Relaxed surfaces of Ag2BaGeS4 (I-42m)

Miller indices refer to the conventional cell with roughly a = 6.9 Å, c = 8.1 Å. A slab's termination, or an adsorbate's site, needn't be the most stable one. Unless it was free, the lattice is the bulk crystal's, which may come from another functional.

A (001) slab (6 Ag, 3 Ba, 3 Ge and 12 S atoms), relaxed in r2SCAN:
24
Lattice="6.8299 0 0 0 6.8299 0 0 0 27.9984" pbc="T T F"
S 2.016 2.151 8.632
S 4.814 4.679 8.632
Ag 0 3.415 8.733
Ge 3.415 3.415 9.806
Ba 0 0 10.072
S 4.663 2.109 11.148
S 2.167 4.721 11.148
Ag 0 3.415 11.798
Ag 3.415 0 11.959
S 1.285 1.301 12.743
S 5.545 5.528 12.743
Ge 0 0 13.999
Ba 3.415 3.415 13.999
S 5.545 1.301 15.256
S 1.285 5.528 15.256
Ag 3.415 0 16.039
Ag 0 3.415 16.2
S 2.167 2.109 16.851
S 4.663 4.721 16.851
Ba 0 0 17.927
Ge 3.415 3.415 18.192
Ag 0 3.415 19.265
S 4.814 2.151 19.366
S 2.016 4.679 19.366

A (001) slab (6 Ag, 3 Ba, 3 Ge and 12 S atoms), relaxed in r2SCAN with the first 8 atoms held:
24
Lattice="6.8299 0 0 0 6.8299 0 0 0 27.2287" pbc="T T F"
Ag 3.415 0 11.966
Ag 0 3.415 11.966
S 2.125 2.125 12.736
S 4.705 4.705 12.736
Ba 0 0 13.999
Ge 3.415 3.415 13.999
S 4.705 2.125 15.263
S 2.125 4.705 15.263
S 1.335 1.335 8.499
S 5.494 5.494 8.499
Ag 3.415 0 8.942
Ag 0 3.415 8.942
Ge 0 0 9.712
Ba 3.415 3.415 10.177
S 5.54 1.29 10.988
S 1.29 5.54 10.988
Ag 3.415 0 16.417
Ag 0 3.415 16.417
S 1.283 1.283 16.611
S 5.547 5.547 16.611
Ge 0 0 18.026
Ba 3.415 3.415 18.022
S 5.48 1.35 19.012
S 1.35 5.48 19.012

A (100) slab (8 Ag, 4 Ba, 4 Ge and 16 S atoms), relaxed in r2SCAN with the first 12 atoms held:
32
Lattice="6.8299 0 0 0 8.1323 0 0 0 28.6254" pbc="T T F"
Ge 3.415 0 12.605
Ag 0 2.033 12.605
Ba 3.415 4.066 12.605
Ag 0 6.099 12.605
S 2.125 1.263 13.896
S 4.705 6.869 13.896
S 5.54 2.803 14.73
S 1.29 5.33 14.73
Ba 0 0 16.02
Ag 3.415 2.033 16.02
Ge 0 4.066 16.02
Ag 3.415 6.099 16.02
S 5.602 2.662 7.832
S 1.228 5.47 7.832
Ge 0 4.066 9.009
Ag 3.58 2.637 9.234
Ag 3.25 5.495 9.234
Ba 0 0 9.273
S 1.358 2.815 10.343
S 5.472 5.317 10.343
S 4.726 1.265 11.336
S 2.104 6.867 11.336
S 1.311 2.801 17.289
S 5.519 5.332 17.289
S 4.773 1.251 18.282
S 2.057 6.881 18.282
Ag 0.165 1.429 19.391
Ba 3.415 4.066 19.352
Ag 6.664 6.703 19.391
Ge 3.415 0 19.616
S 2.187 1.404 20.793
S 4.643 6.729 20.793

A (101) slab (12 Ag, 6 Ba, 6 Ge and 24 S atoms), relaxed in r2SCAN with the first 22 atoms held:
48
Lattice="6.8299 0 0 0 10.6199 0 0 0 31.4902" pbc="T T F"
S 5.54 3.251 12.316
S 2.125 8.561 12.316
Ba 3.415 0.917 13.13
Ba 0 6.227 13.13
S 2.125 3.893 13.945
S 5.54 9.203 13.945
Ag 0 2.474 14.438
Ag 3.415 7.784 14.438
S 1.29 0.518 15.57
S 4.705 5.828 15.57
Ge 3.415 4.031 15.745
Ge 0 9.341 15.745
S 4.705 2.234 15.921
S 1.29 7.544 15.921
Ag 3.415 0.278 17.053
Ag 0 5.588 17.053
S 2.125 4.169 17.546
S 5.54 9.479 17.546
Ba 0 1.835 18.36
Ba 3.415 7.145 18.36
S 5.54 4.811 19.175
S 2.125 10.121 19.175
Ba 6.797 0.159 8.349
S 5.62 3.046 8.644
S 2.059 8.522 8.672
Ag 3.539 2.336 9.688
Ag 0.16 7.306 9.656
S 1.308 5.042 10.381
S 4.673 10.308 10.422
Ge 0.014 3.268 10.487
S 4.767 6.737 10.543
Ge 3.39 8.463 10.454
S 1.429 1.509 10.615
Ag 3.488 4.609 11.585
Ag 6.758 9.627 11.678
Ag 3.343 3.745 19.812
Ag 0.073 8.763 19.905
S 4.844 1.244 20.875
S 1.352 6.635 20.947
Ge 6.805 4.909 21.036
Ge 3.429 10.104 21.003
S 1.258 3.064 21.068
S 4.723 8.33 21.109
Ag 0.124 0.417 21.802
Ag 3.575 6.066 21.834
S 5.473 4.85 22.818
S 2.205 10.327 22.846
Ba 3.383 2.593 23.141

A (211) slab (8 Ag, 4 Ba, 4 Ge and 16 S atoms), relaxed in r2SCAN with the first 13 atoms held:
32
Lattice="6.3133 0 0 1.5433 10.5071 0 0 0 26.6187" pbc="T T F"
Ag 3.157 5.55 11.57
S 7.127 6.679 11.65
S 5.82 10.282 11.84
S 4.508 3.374 12.032
Ba 2.619 9.422 12.285
Ag 0.538 2.787 13
S 4.104 6.845 13.619
Ge 6.313 6.659 13.715
Ag 4.232 0.025 14.43
S 1.889 1.154 14.509
S 6.895 4.757 14.699
S 7.127 8.356 14.891
Ba 3.694 3.897 15.144
S 6.556 7.227 7.92
Ge 2.25 7.199 8.6
S 4.461 1.757 8.743
S 3.134 5.286 8.923
Ag 6.334 0.25 9.022
S 3.286 9.025 9.035
Ba 6.262 4.348 9.519
Ag 5.846 8.688 9.859
Ge 3.699 1.692 10.809
S 1.486 1.838 10.8
Ag 3.293 7.765 15.895
S 5.109 1.308 16.472
Ge 1.004 1.113 16.578
Ag 6.309 4.568 17.541
S 3.076 9.704 17.591
S 4.561 6.243 17.72
Ba 6.179 8.939 17.735
S 1.482 2.718 18.14
Ag 3.049 4.505 18.203
